Relaxed structures from a DFT study of the reaction N-H* + Ta(NtBu)(NEt2)3 → N-Ta(NtBu)(NEt2)2* + HNEt2 (first ligand exchange) on β-Si3N4(0001) with 6.0 NH2 and 6.0 NH per nm²

They can include metastable forms and reference structures, such as a clean host or a free molecule. Learned potentials proposed many of the starting structures, and made any amorphous part.

A slab (H45N69Si45), relaxed in r2SCAN+rVV10 with the first 60 atoms held:
159
Lattice="13.1581 0 0 -6.5791 11.3953 0 0 0 30" pbc="T T F"
H 10.907 0.976 6
H 6.859 1.361 6
H 1.971 1.461 6
H 4.328 4.775 6
H 0.28 5.159 6
H 8.55 5.26 6
H -2.251 8.573 6
H 6.859 8.958 6
H 1.971 9.058 6
H 4.546 1.866 6.36
H -0.657 2.727 6.36
H 9.268 3.005 6.359
H -2.033 5.664 6.36
H 5.922 6.525 6.36
H 2.69 6.803 6.359
H 4.546 9.463 6.36
H -0.657 10.323 6.36
H -3.89 10.602 6.359
N 8.772 0 7.197
Si 10.487 0.212 7.197
Si 7.731 1.378 7.197
Si 1.52 2.207 7.197
N -0.203 2.392 7.197
N 4.609 2.426 7.197
N 8.752 2.779 7.197
N 2.193 3.798 7.197
Si 3.908 4.011 7.197
Si 1.152 5.177 7.197
Si 8.099 6.006 7.197
N -1.97 6.225 7.197
N 6.376 6.19 7.197
N 2.173 6.577 7.197
N -4.386 7.597 7.197
Si -2.672 7.809 7.197
Si 7.731 8.975 7.197
Si 1.52 9.804 7.197
N -0.203 9.989 7.197
N 4.609 10.023 7.197
N -4.406 10.375 7.197
N 4.386 0 8.649
N 10.985 1.02 8.649
N 1.97 1.372 8.649
N 6.782 1.406 8.649
Si 5.059 1.591 8.649
Si -1.152 2.42 8.649
Si 9.251 3.586 8.649
N -2.193 3.798 8.649
N 4.406 4.818 8.649
N 0.203 5.205 8.649
N 8.549 5.171 8.649
Si -1.52 5.39 8.649
Si 5.427 6.218 8.649
Si 2.672 7.384 8.649
N 4.386 7.597 8.649
N -2.173 8.617 8.649
N 1.97 8.969 8.649
N 6.782 9.003 8.649
Si 5.059 9.188 8.649
Si -1.152 10.017 8.649
Si -3.908 11.183 8.649
N 8.772 0 10.132
Si 10.493 0.201 10.102
Si 7.738 1.39 10.102
Si 1.506 2.208 10.102
N -0.219 2.392 10.095
N 4.617 2.413 10.095
N 8.759 2.792 10.095
N 2.193 3.798 10.131
Si 3.914 3.999 10.102
Si 1.159 5.189 10.102
Si 8.085 6.006 10.102
N -1.962 6.212 10.095
N 6.36 6.19 10.095
N 2.181 6.59 10.095
N -4.386 7.597 10.132
Si -2.665 7.797 10.102
Si 7.738 8.987 10.102
Si 1.506 9.805 10.102
N -0.219 9.989 10.095
N 4.617 10.01 10.095
N -4.399 10.389 10.095
N 4.386 0 11.649
N 10.99 1.003 11.557
N 1.952 1.376 11.556
N 6.795 1.419 11.557
Si 5.075 1.587 11.557
Si -1.163 2.409 11.556
Si 9.246 3.601 11.556
N -2.193 3.799 11.649
N 4.411 4.801 11.557
N 0.216 5.218 11.556
N 8.531 5.175 11.556
Si -1.504 5.386 11.556
Si 5.416 6.207 11.556
Si 2.667 7.4 11.556
N 4.386 7.597 11.649
N -2.168 8.6 11.557
N 1.952 8.973 11.556
N 6.795 9.017 11.556
Si 5.075 9.184 11.556
Si -1.163 10.005 11.556
Si -3.912 11.199 11.556
N -0.157 2.422 12.938
N 4.562 2.453 12.938
N 8.753 2.724 12.938
N 6.421 6.219 12.938
N -2.018 6.251 12.938
N 2.174 6.523 12.938
N -0.157 10.016 12.938
N 4.561 10.049 12.938
N -4.405 10.322 12.938
Si 10.476 0.227 13.019
Si 7.723 1.363 13.02
Si 1.538 2.209 13.019
Si 3.898 4.025 13.019
Si 1.145 5.161 13.019
Si 8.116 6.008 13.019
Si -2.682 7.824 13.019
Si 7.723 8.96 13.019
Si 1.537 9.806 13.019
N 8.772 0 13.184
N 2.193 3.799 13.184
N -4.386 7.597 13.184
H 4.148 1.82 13.621
H 9.51 2.679 13.62
H -0.495 3.102 13.619
H -2.435 5.618 13.62
H 2.93 6.48 13.621
H 6.081 6.896 13.62
H 4.144 9.416 13.62
H -3.649 10.278 13.621
H -0.498 10.693 13.62
N 10.919 1.13 14.425
N 6.723 1.293 14.428
N 2.098 1.377 14.427
N 4.338 4.927 14.428
N 0.143 5.091 14.427
N 8.677 5.175 14.427
N -2.242 8.725 14.428
N 6.722 8.891 14.427
N 2.098 8.974 14.427
H 11.898 1.342 14.549
H 1.784 0.426 14.56
H 6.057 2.039 14.565
H 8.366 4.223 14.556
H 5.318 5.131 14.561
H -0.525 5.837 14.559
H 1.785 8.023 14.563
H -1.262 8.929 14.562
H 6.055 9.638 14.559
H 10.497 0.804 15.284
H 7.217 1.073 15.281
H 2.031 1.911 15.282
H 3.907 4.602 15.282
H 0.64 4.883 15.281
H 8.605 5.707 15.282
H -2.673 8.4 15.282
H 7.219 8.683 15.282
H 2.038 9.51 15.281

A slab (C12H73N72Si45Ta), relaxed in r2SCAN+rVV10 with the first 60 atoms held:
203
Lattice="13.1581 0 0 -6.5791 11.3953 0 0 0 30" pbc="T T F"
H 10.907 0.976 6
H 6.859 1.361 6
H 1.971 1.461 6
H 4.328 4.775 6
H 0.28 5.159 6
H 8.55 5.26 6
H -2.251 8.573 6
H 6.859 8.958 6
H 1.971 9.058 6
H 4.546 1.866 6.36
H -0.657 2.727 6.36
H 9.269 3.005 6.359
H -2.033 5.664 6.36
H 5.922 6.525 6.36
H 2.689 6.803 6.359
H 4.546 9.463 6.36
H -0.657 10.323 6.36
H -3.89 10.602 6.359
N 8.772 0 7.197
Si 10.487 0.212 7.197
Si 7.731 1.379 7.197
Si 1.52 2.207 7.197
N -0.203 2.392 7.197
N 4.609 2.426 7.197
N 8.752 2.779 7.197
N 2.193 3.798 7.197
Si 3.908 4.011 7.197
Si 1.152 5.177 7.197
Si 8.099 6.006 7.197
N -1.97 6.225 7.197
N 6.376 6.191 7.197
N 2.173 6.577 7.197
N -4.386 7.597 7.197
Si -2.672 7.809 7.197
Si 7.731 8.975 7.197
Si 1.52 9.804 7.197
N -0.203 9.989 7.197
N 4.609 10.023 7.197
N -4.406 10.375 7.197
N 4.386 0 8.649
N 10.985 1.02 8.649
N 1.97 1.372 8.649
N 6.783 1.406 8.649
Si 5.059 1.591 8.649
Si -1.152 2.42 8.649
Si 9.251 3.586 8.649
N -2.193 3.799 8.649
N 4.406 4.818 8.649
N 0.203 5.205 8.649
N 8.549 5.171 8.649
Si -1.52 5.389 8.649
Si 5.427 6.218 8.649
Si 2.672 7.384 8.649
N 4.386 7.597 8.649
N -2.173 8.617 8.649
N 1.97 8.969 8.649
N 6.782 9.003 8.649
Si 5.059 9.188 8.649
Si -1.152 10.017 8.649
Si -3.908 11.183 8.649
N 8.774 0.001 10.121
Si 10.494 0.202 10.106
Si 7.739 1.388 10.098
Si 1.505 2.206 10.103
N -0.221 2.391 10.099
N 4.613 2.411 10.095
N 8.762 2.791 10.095
N 2.192 3.796 10.131
Si 3.913 3.998 10.101
Si 1.161 5.188 10.098
Si 8.086 6.007 10.101
N -1.961 6.212 10.095
N 6.361 6.188 10.094
N 2.184 6.586 10.092
N -4.386 7.597 10.13
Si -2.666 7.798 10.102
Si 7.739 8.987 10.101
Si 1.506 9.807 10.098
N -0.221 9.989 10.096
N 4.621 10.013 10.095
N -4.398 10.39 10.097
N 6.792 1.418 11.547
Si 2.672 7.403 11.55
N 1.954 8.97 11.542
N 10.989 1.002 11.568
N 1.947 1.375 11.561
Si 5.074 1.586 11.557
Si -1.165 2.405 11.561
Si 9.249 3.601 11.554
N 4.41 4.802 11.555
N 0.217 5.217 11.553
N 8.536 5.175 11.554
Si -1.503 5.387 11.556
Si 5.416 6.206 11.554
N 4.39 7.598 11.645
N -2.172 8.599 11.559
N 6.797 9.013 11.555
Si 5.077 9.187 11.557
Si -1.161 10.001 11.562
Si -3.914 11.196 11.563
N -2.19 3.799 11.655
N -2.193 11.393 11.658
N 4.573 2.457 12.939
N 8.75 2.723 12.933
N 6.421 6.21 12.937
N -2.013 6.252 12.941
N 2.176 6.533 12.933
N -0.155 9.991 12.946
N 4.574 10.052 12.939
N -4.415 10.323 12.948
Si 10.46 0.216 13.033
Si 7.721 1.355 13.005
Si 1.54 2.214 13.021
N -0.164 2.423 12.957
Si 3.902 4.026 13.019
Si 1.155 5.172 13.007
Si 8.115 6.004 13.015
Si -2.684 7.823 13.022
Si 7.717 8.955 13.021
Si 1.545 9.795 13.009
N 2.182 11.388 13.132
N 2.194 3.803 13.178
N 8.77 7.593 13.184
H 4.183 1.825 13.637
H 9.479 2.711 13.641
H -0.471 3.157 13.598
H -2.427 5.618 13.624
H 2.923 6.506 13.625
H 6.081 6.891 13.616
H 4.164 9.416 13.623
H -3.656 10.273 13.627
H -0.484 10.675 13.628
N 6.759 1.272 14.433
H 11.876 1.339 14.392
N 2.108 1.391 14.428
N 4.336 4.926 14.431
N 0.159 5.102 14.421
N 8.673 5.171 14.429
N -2.251 8.723 14.434
N 6.713 8.858 14.425
N 2.167 9.003 14.408
N 10.907 1.014 14.505
H 1.81 0.437 14.567
H 6.133 2.041 14.624
H 8.336 4.229 14.568
H 5.316 5.129 14.569
H -0.493 5.862 14.558
H 1.827 8.082 14.637
H -1.273 8.926 14.58
H 6.053 9.599 14.614
H 7.332 1.041 15.24
H 2.203 9.609 15.22
H 2.064 1.926 15.283
H 3.901 4.603 15.283
H 0.693 4.923 15.26
H 8.578 5.713 15.278
H -2.7 8.42 15.286
H 7.187 8.558 15.264
H -1.11 3.167 15.956
H 0.076 10.198 16.082
H -2.255 4.447 16.186
H -5.453 10.576 16.187
Ta 10.457 0.881 16.466
C -1.71 3.662 16.728
N 8.873 0.15 16.91
H 0.015 1.336 16.902
H 6.266 1.138 16.956
H 1.08 9.064 17.007
H 8.045 3.863 17.124
C 0.428 9.936 17.082
C -5.37 10.982 17.196
H 2.121 0.184 17.253
N 10.517 2.684 17.294
H -0.046 4.935 17.265
N 5.282 11.174 17.35
C -0.006 0.441 17.54
H 5.882 9.166 17.545
H 9.187 5.144 17.561
H 4.17 9.478 17.723
H -0.438 9.662 17.691
C 1.166 11.119 17.718
C -0.775 4.289 17.757
C 6.738 0.871 17.902
C 8.679 4.249 17.926
H -5.26 10.146 17.89
C 5.156 9.869 17.98
H 7.223 1.757 18.311
H -0.238 3.519 18.317
C 9.676 3.185 18.371
H -1.317 4.91 18.472
H 5.948 0.563 18.592
H 0.09 0.813 18.572
H 9.138 2.335 18.792
H 8.04 4.547 18.761
H 2.38 9.865 19.011
C 1.678 10.695 19.102
H 10.297 3.582 19.183
C 5.326 9.893 19.495
H 8.773 0.131 19.589
H 0.85 10.378 19.741
H 6.334 10.196 19.785
H 5.147 8.9 19.914
H 4.62 10.591 19.948

A slab (C12H73N72Si45Ta), relaxed in r2SCAN+rVV10 with the first 60 atoms held:
203
Lattice="13.1581 0 0 -6.5791 11.3953 0 0 0 30" pbc="T T F"
H 10.907 0.976 6
H 6.859 1.361 6
H 1.971 1.461 6
H 4.328 4.775 6
H 0.28 5.159 6
H 8.55 5.26 6
H -2.251 8.573 6
H 6.859 8.958 6
H 1.971 9.058 6
H 4.546 1.866 6.36
H -0.657 2.727 6.36
H 9.269 3.005 6.359
H -2.033 5.664 6.36
H 5.922 6.525 6.36
H 2.689 6.803 6.359
H 4.546 9.463 6.36
H -0.657 10.323 6.36
H -3.89 10.602 6.359
N 8.772 0 7.197
Si 10.487 0.212 7.197
Si 7.731 1.379 7.197
Si 1.52 2.207 7.197
N -0.203 2.392 7.197
N 4.609 2.426 7.197
N 8.752 2.779 7.197
N 2.193 3.798 7.197
Si 3.908 4.011 7.197
Si 1.152 5.177 7.197
Si 8.099 6.006 7.197
N -1.97 6.225 7.197
N 6.376 6.191 7.197
N 2.173 6.577 7.197
N -4.386 7.597 7.197
Si -2.672 7.809 7.197
Si 7.731 8.975 7.197
Si 1.52 9.804 7.197
N -0.203 9.989 7.197
N 4.609 10.023 7.197
N -4.406 10.375 7.197
N 4.386 0 8.649
N 10.985 1.02 8.649
N 1.97 1.372 8.649
N 6.783 1.406 8.649
Si 5.059 1.591 8.649
Si -1.152 2.42 8.649
Si 9.251 3.586 8.649
N -2.193 3.799 8.649
N 4.406 4.818 8.649
N 0.203 5.205 8.649
N 8.549 5.171 8.649
Si -1.52 5.389 8.649
Si 5.427 6.218 8.649
Si 2.672 7.384 8.649
N 4.386 7.597 8.649
N -2.173 8.617 8.649
N 1.97 8.969 8.649
N 6.782 9.003 8.649
Si 5.059 9.188 8.649
Si -1.152 10.017 8.649
Si -3.908 11.183 8.649
N 8.774 0.001 10.122
Si 10.495 0.203 10.109
Si 7.74 1.389 10.097
Si 1.504 2.205 10.103
N -0.221 2.389 10.1
N 4.613 2.411 10.094
N 8.763 2.791 10.094
N 2.192 3.796 10.13
Si 3.913 3.998 10.101
Si 1.161 5.187 10.098
Si 8.086 6.007 10.1
N -1.961 6.211 10.095
N 6.361 6.189 10.093
N 2.184 6.587 10.093
N -4.386 7.597 10.129
Si -2.665 7.798 10.102
Si 7.739 8.987 10.101
Si 1.506 9.807 10.098
N -0.22 9.989 10.096
N 4.621 10.013 10.095
N -4.397 10.39 10.097
N 6.792 1.419 11.545
N 1.953 8.97 11.543
N 10.989 1 11.574
N 1.947 1.373 11.56
Si 5.074 1.587 11.555
Si -1.164 2.402 11.564
Si 9.251 3.601 11.553
N 4.409 4.803 11.554
N 0.218 5.217 11.553
N 8.537 5.174 11.553
Si -1.502 5.386 11.556
Si 5.416 6.207 11.554
Si 2.672 7.403 11.551
N 4.39 7.599 11.646
N -2.17 8.597 11.559
N 6.796 9.014 11.554
Si 5.077 9.188 11.558
Si -1.162 10.001 11.561
Si -3.913 11.196 11.562
N -2.188 3.798 11.655
N -2.193 11.393 11.657
N 4.572 2.458 12.936
N 8.752 2.723 12.931
N -2.01 6.248 12.941
N 6.422 6.21 12.935
N 2.176 6.534 12.934
N -0.157 9.995 12.945
N 4.572 10.05 12.943
N -4.411 10.32 12.948
Si 10.459 0.215 13.042
Si 7.721 1.358 13.003
Si 1.541 2.214 13.02
N -0.163 2.418 12.961
Si 3.902 4.027 13.018
Si 1.155 5.171 13.007
Si 8.116 6.003 13.013
Si -2.681 7.82 13.022
Si 7.72 8.952 13.017
Si 1.543 9.796 13.009
N 2.18 11.389 13.135
N 2.194 3.803 13.175
N 8.773 7.591 13.18
H 4.178 1.827 13.633
H 9.478 2.716 13.642
H -0.47 3.152 13.602
H -2.424 5.615 13.624
H 2.922 6.505 13.627
H 6.086 6.892 13.615
H 4.154 9.413 13.623
H -3.65 10.264 13.624
H -0.486 10.683 13.623
N 6.752 1.285 14.425
H 11.866 1.327 14.435
N 2.121 1.391 14.422
N 4.336 4.927 14.43
N 0.16 5.097 14.422
N 8.67 5.172 14.429
N -2.248 8.715 14.436
N 6.713 8.849 14.418
N 2.162 9.005 14.41
N 10.895 1.002 14.529
H 1.834 0.433 14.556
H 6.123 2.055 14.599
H 8.332 4.229 14.57
H 5.315 5.132 14.564
H -0.492 5.857 14.564
H 1.827 8.08 14.635
H -1.271 8.924 14.581
H 6.036 9.581 14.584
H 7.321 1.069 15.238
H 2.179 9.61 15.221
H 2.068 1.921 15.281
H 3.908 4.596 15.284
H 0.693 4.909 15.26
H 8.569 5.715 15.276
H -2.689 8.397 15.288
H 7.204 8.599 15.265
H -1.273 3.315 15.888
H -0.037 10.395 15.959
H -5.701 10.724 16.092
H -2.43 4.579 16.153
Ta 10.364 0.955 16.48
C -1.869 3.79 16.675
N 8.78 0.222 16.923
H -0.119 1.45 16.912
H 6.256 1.359 16.937
H 5.326 8.621 16.94
H 0.876 9.181 16.877
C 0.263 10.08 16.959
H 7.889 3.951 17.14
H 3.638 9.092 17.116
C -5.55 11.049 17.122
H 1.988 0.173 17.188
N 10.375 2.794 17.234
H -0.227 5.091 17.208
H -0.638 9.824 17.523
N 5.15 11.327 17.503
C -0.114 0.561 17.563
H 9.021 5.237 17.59
C -0.93 4.417 17.701
C 4.566 8.921 17.665
C 1.028 11.201 17.673
H -5.487 10.159 17.751
C 6.645 0.987 17.884
C 8.532 4.325 17.94
H -0.364 3.651 18.236
C 9.552 3.265 18.339
H 7.139 1.808 18.402
H -1.472 5.012 18.437
H 4.403 8.096 18.364
C 4.98 10.186 18.401
H 5.794 0.665 18.49
H 0.08 0.94 18.579
H 9.035 2.401 18.756
H 7.904 4.592 18.793
H 2.114 9.814 18.94
H 5.92 10.008 18.935
H 10.187 3.654 19.145
C 1.471 10.688 19.05
H 4.237 10.423 19.169
H 8.603 0.066 19.587
H 0.603 10.402 19.65

A slab (C12H73N72Si45Ta), relaxed in r2SCAN+rVV10 with the first 60 atoms held:
203
Lattice="13.1581 0 0 -6.5791 11.3953 0 0 0 30" pbc="T T F"
H 10.907 0.976 6
H 6.859 1.361 6
H 1.971 1.461 6
H 4.328 4.775 6
H 0.28 5.159 6
H 8.55 5.26 6
H -2.251 8.573 6
H 6.859 8.958 6
H 1.971 9.058 6
H 4.546 1.866 6.36
H -0.657 2.727 6.36
H 9.269 3.005 6.359
H -2.033 5.664 6.36
H 5.922 6.525 6.36
H 2.689 6.803 6.359
H 4.546 9.463 6.36
H -0.657 10.323 6.36
H -3.89 10.602 6.359
N 8.772 0 7.197
Si 10.487 0.212 7.197
Si 7.731 1.379 7.197
Si 1.52 2.207 7.197
N -0.203 2.392 7.197
N 4.609 2.426 7.197
N 8.752 2.779 7.197
N 2.193 3.798 7.197
Si 3.908 4.011 7.197
Si 1.152 5.177 7.197
Si 8.099 6.006 7.197
N -1.97 6.225 7.197
N 6.376 6.191 7.197
N 2.173 6.577 7.197
N -4.386 7.597 7.197
Si -2.672 7.809 7.197
Si 7.731 8.975 7.197
Si 1.52 9.804 7.197
N -0.203 9.989 7.197
N 4.609 10.023 7.197
N -4.406 10.375 7.197
N 4.386 0 8.649
N 10.985 1.02 8.649
N 1.97 1.372 8.649
N 6.783 1.406 8.649
Si 5.059 1.591 8.649
Si -1.152 2.42 8.649
Si 9.251 3.586 8.649
N -2.193 3.799 8.649
N 4.406 4.818 8.649
N 0.203 5.205 8.649
N 8.549 5.171 8.649
Si -1.52 5.389 8.649
Si 5.427 6.218 8.649
Si 2.672 7.384 8.649
N 4.386 7.597 8.649
N -2.173 8.617 8.649
N 1.97 8.969 8.649
N 6.782 9.003 8.649
Si 5.059 9.188 8.649
Si -1.152 10.017 8.649
Si -3.908 11.183 8.649
N 8.774 0.001 10.123
Si 10.495 0.203 10.109
Si 7.74 1.389 10.098
Si 1.504 2.205 10.103
N -0.222 2.389 10.1
N 4.613 2.411 10.094
N 8.763 2.791 10.095
N 2.192 3.796 10.13
Si 3.913 3.998 10.101
Si 1.161 5.187 10.098
Si 8.086 6.007 10.101
N -1.961 6.211 10.095
N 6.362 6.188 10.093
N 2.184 6.587 10.092
N -4.385 7.597 10.13
Si -2.665 7.798 10.102
Si 7.739 8.987 10.101
Si 1.506 9.807 10.098
N -0.22 9.989 10.096
N 4.621 10.013 10.094
N -4.397 10.389 10.097
N 6.793 1.42 11.547
Si 2.672 7.404 11.548
N 1.952 8.97 11.542
N 10.989 0.999 11.575
N 1.946 1.373 11.559
Si 5.075 1.586 11.556
Si -1.165 2.402 11.565
Si 9.251 3.602 11.554
N 4.41 4.802 11.554
N 0.218 5.218 11.554
N 8.536 5.175 11.555
Si -1.501 5.387 11.556
Si 5.415 6.207 11.553
N 4.39 7.598 11.642
N -2.17 8.598 11.559
N 6.797 9.014 11.554
Si 5.077 9.187 11.555
Si -1.161 10.001 11.561
Si -3.913 11.196 11.562
N -2.189 3.799 11.656
N -2.193 11.393 11.657
N 4.57 2.456 12.937
N 8.752 2.725 12.933
N -2.012 6.25 12.941
N 6.419 6.212 12.935
N 2.18 6.532 12.931
N -0.156 9.994 12.946
N 4.57 10.046 12.939
N -4.411 10.321 12.946
Si 10.461 0.211 13.043
Si 7.722 1.359 13.006
Si 1.54 2.213 13.02
N -0.164 2.421 12.961
Si 3.902 4.026 13.018
Si 1.157 5.172 13.007
Si 8.112 6.004 13.015
Si -2.683 7.822 13.023
Si 7.719 8.954 13.02
Si 1.544 9.796 13.008
N 2.18 11.389 13.14
N 2.194 3.802 13.176
N 8.771 7.592 13.183
H 4.174 1.825 13.631
H 9.475 2.725 13.648
H -0.469 3.156 13.601
H -2.43 5.616 13.621
H 2.928 6.503 13.622
H 6.081 6.894 13.615
H 4.152 9.408 13.617
H -3.653 10.271 13.626
H -0.486 10.682 13.623
N 6.75 1.295 14.428
H 11.858 1.341 14.431
N 2.117 1.39 14.422
N 4.333 4.926 14.43
N 0.167 5.108 14.423
N 8.663 5.177 14.434
N -2.249 8.719 14.435
N 6.712 8.86 14.42
N 2.172 8.997 14.401
N 10.897 0.99 14.527
H 1.818 0.437 14.566
H 6.115 2.063 14.589
H 8.332 4.234 14.588
H 5.312 5.134 14.568
H -0.487 5.869 14.557
H 1.836 8.073 14.625
H -1.271 8.926 14.581
H 6.029 9.588 14.579
H 7.312 1.09 15.249
H 2.203 9.596 15.217
H 2.075 1.927 15.276
H 3.899 4.603 15.283
H 0.698 4.931 15.265
H 8.573 5.729 15.277
H -2.693 8.407 15.288
H 7.191 8.602 15.271
H -1.26 3.274 15.876
H -2.331 4.639 15.862
H -0.003 10.459 15.913
H -5.779 10.737 16.209
Ta 10.31 1.073 16.463
C -1.939 3.85 16.519
H -0.078 1.613 16.748
H 0.898 9.22 16.811
N 10.119 2.99 16.941
C 0.278 10.113 16.908
N 8.767 0.297 16.97
H 6.267 1.414 17.013
H 1.979 0.295 17.129
C -5.579 11.206 17.174
H 8.096 3.335 17.319
H -0.315 5.071 17.27
H 4.018 9.177 17.338
H 5.762 8.951 17.431
H -0.633 9.832 17.443
C -0.086 0.825 17.515
H 9.128 4.749 17.474
N 11.729 0.261 17.598
C 9.07 3.672 17.686
C -1.139 4.47 17.661
C 1.018 11.21 17.683
C 6.618 0.97 17.945
H -5.522 10.422 17.931
C 4.877 9.216 18.011
H -0.73 3.698 18.316
H -1.762 5.131 18.265
H 5.746 0.6 18.49
H 0.169 1.323 18.464
H 7.093 1.745 18.547
C 5.005 10.612 18.611
H 4.737 8.466 18.795
H 2.132 9.793 18.894
C 1.449 10.632 19.037
C 9.144 3.443 19.192
H 4.124 10.82 19.221
H 5.865 10.649 19.291
H 9.103 2.373 19.406
H 10.074 3.829 19.61
H 0.577 10.274 19.591
H 1.95 11.393 19.638
H 8.307 3.928 19.702

A slab (C12H73N72Si45Ta), relaxed in r2SCAN+rVV10 with the first 60 atoms held:
203
Lattice="13.1581 0 0 -6.5791 11.3953 0 0 0 30" pbc="T T F"
H 10.907 0.976 6
H 6.859 1.361 6
H 1.971 1.461 6
H 4.328 4.775 6
H 0.28 5.159 6
H 8.55 5.26 6
H -2.251 8.573 6
H 6.859 8.958 6
H 1.971 9.058 6
H 4.546 1.866 6.36
H -0.657 2.727 6.36
H 9.268 3.005 6.359
H -2.033 5.664 6.36
H 5.922 6.525 6.36
H 2.69 6.803 6.359
H 4.546 9.463 6.36
H -0.657 10.323 6.36
H -3.89 10.602 6.359
N 8.772 0 7.197
Si 10.487 0.212 7.197
Si 7.731 1.378 7.197
Si 1.52 2.207 7.197
N -0.203 2.392 7.197
N 4.609 2.426 7.197
N 8.752 2.779 7.197
N 2.193 3.798 7.197
Si 3.908 4.011 7.197
Si 1.152 5.177 7.197
Si 8.099 6.006 7.197
N -1.97 6.225 7.197
N 6.376 6.19 7.197
N 2.173 6.577 7.197
N -4.386 7.597 7.197
Si -2.672 7.809 7.197
Si 7.731 8.975 7.197
Si 1.52 9.804 7.197
N -0.203 9.989 7.197
N 4.609 10.023 7.197
N -4.406 10.375 7.197
N 4.386 0 8.649
N 10.985 1.02 8.649
N 1.97 1.372 8.649
N 6.782 1.406 8.649
Si 5.059 1.591 8.649
Si -1.152 2.42 8.649
Si 9.251 3.586 8.649
N -2.193 3.798 8.649
N 4.406 4.818 8.649
N 0.203 5.205 8.649
N 8.549 5.171 8.649
Si -1.52 5.39 8.649
Si 5.427 6.218 8.649
Si 2.672 7.384 8.649
N 4.386 7.597 8.649
N -2.173 8.617 8.649
N 1.97 8.969 8.649
N 6.782 9.003 8.649
Si 5.059 9.188 8.649
Si -1.152 10.017 8.649
Si -3.908 11.183 8.649
Si 10.491 0.2 10.099
Si 7.74 1.389 10.098
Si 1.506 2.209 10.101
N -0.218 2.395 10.094
N 4.613 2.413 10.094
N 8.762 2.792 10.095
N 2.192 3.801 10.13
Si 3.913 3.998 10.101
Si 1.159 5.191 10.101
Si 8.086 6.007 10.102
N -1.962 6.211 10.096
N 6.359 6.19 10.096
N 2.182 6.593 10.1
N -4.387 7.597 10.129
Si -2.665 7.797 10.102
Si 7.737 8.986 10.1
Si 1.506 9.801 10.109
N -0.219 9.985 10.095
N 4.614 10.007 10.096
N -4.401 10.389 10.094
N 2.193 11.392 10.123
N 10.99 1.003 11.547
N 6.792 1.422 11.543
N 1.955 1.377 11.554
Si 5.076 1.583 11.552
Si -1.164 2.407 11.555
Si 9.244 3.602 11.559
N 4.409 4.8 11.557
N 0.218 5.223 11.556
N 8.534 5.178 11.557
Si -1.505 5.386 11.56
Si 5.417 6.205 11.558
Si 2.663 7.403 11.565
N -2.171 8.6 11.555
N 1.945 8.972 11.575
N 6.792 9.013 11.554
Si 5.073 9.183 11.557
Si -1.164 10.004 11.555
Si -3.912 11.199 11.554
N -2.195 11.394 11.644
N -2.193 3.799 11.654
N 4.384 7.594 11.66
N -0.157 2.409 12.935
N 4.575 2.447 12.938
N 8.733 2.738 12.943
N 6.422 6.212 12.941
N -2.008 6.257 12.944
N -0.169 10.014 12.94
N 4.563 10.055 12.938
N -4.409 10.325 12.936
Si 10.469 0.234 13.009
Si 7.714 1.365 13.009
Si 1.537 2.203 13.018
Si 3.902 4.011 13.013
Si 1.146 5.152 13.015
Si 8.12 6.007 13.021
N 2.183 6.523 12.963
Si -2.68 7.828 13.02
Si 7.725 8.96 13.012
Si 1.525 9.825 13.042
N 8.768 0.011 13.138
N 2.197 3.793 13.178
N -4.385 7.598 13.179
H 4.183 1.813 13.632
H 9.492 2.677 13.623
H -0.506 3.072 13.626
H -2.425 5.625 13.627
H 2.982 6.396 13.588
H 6.089 6.897 13.619
H 4.189 9.431 13.649
H -3.65 10.278 13.616
H -0.519 10.685 13.623
N 10.881 1.136 14.416
N 6.733 1.234 14.415
N 2.097 1.377 14.431
N 4.336 4.915 14.428
N 0.138 5.055 14.412
N 8.684 5.185 14.433
H 1.915 8.017 14.353
N -2.261 8.738 14.428
N 6.728 8.88 14.423
N 1.985 9.031 14.509
H 1.783 0.427 14.567
H 11.857 1.313 14.598
H 8.38 4.234 14.58
H 5.32 5.111 14.554
H -0.521 5.802 14.578
H -1.287 8.943 14.603
H 6.043 9.61 14.562
H 6.104 1.979 14.672
H 7.21 0.824 15.208
H 10.395 0.817 15.245
H 2.029 1.914 15.285
H 3.923 4.551 15.277
H 0.622 4.787 15.256
H 8.643 5.726 15.285
H -2.742 8.46 15.271
H 7.241 8.696 15.274
H 3.513 7.159 15.985
H 5.235 7.361 15.962
H 8.629 2.319 16.091
H 5.953 11.006 16.217
H 1.272 6.772 16.274
H -1.168 7.204 16.543
Ta 2.318 9.455 16.452
C 4.355 7.504 16.605
N 4.189 8.929 16.888
H 6.421 1.329 17.011
H 10.116 2.121 17.024
H -0.741 5.539 16.965
N 2.09 11.152 16.991
C 9.03 2.194 17.098
C 5.607 10.939 17.25
H 11.292 0.159 17.34
C -0.619 6.584 17.255
C 0.858 6.968 17.27
H 6.195 8.889 17.442
H 4.507 5.568 17.561
N 1.102 8.371 17.603
C 5.302 9.503 17.631
H 8.792 3.09 17.679
C 8.434 0.952 17.774
C 4.449 6.622 17.844
H 6.381 11.351 17.902
C 6.923 1.166 17.964
H 1.394 6.3 17.961
H -1.073 6.702 18.239
H 6.466 0.298 18.439
H 5.341 6.855 18.43
H 3.578 6.764 18.486
H 6.744 2.04 18.596
H 5.122 9.443 18.715
H -0.54 8.647 18.897
C 0.549 8.788 18.887
H 0.719 9.858 18.979
H 10.155 0.629 19.068
C 9.08 0.789 19.16
H 2.075 11.328 19.687
H 8.916 1.682 19.768
H 0.983 7.004 20.071
C 1.167 8.08 20.087
H 2.248 8.24 20.108
H 0.743 8.471 21.015
